Relaxed crystal structures

Hf2BBi (R-3m), relaxed in r2SCAN+rVV10:
{"group": "R-3m", "cell": {"a": 3.522, "c": 21.413}, "sites": [["B", "3a", 0, 0, 0], ["Bi", "3b", 0, 0, 0.5], ["Hf", "6c", 0, 0, 0.2768]]}

Hf2BBi (P-6m2), relaxed in r2SCAN+rVV10:
{"group": "P-6m2", "cell": {"a": 3.475, "c": 7.476}, "sites": [["B", "1a", 0, 0, 0], ["Bi", "1f", "2/3", "1/3", 0.5], ["Hf", "2h", "1/3", "2/3", 0.1842]]}
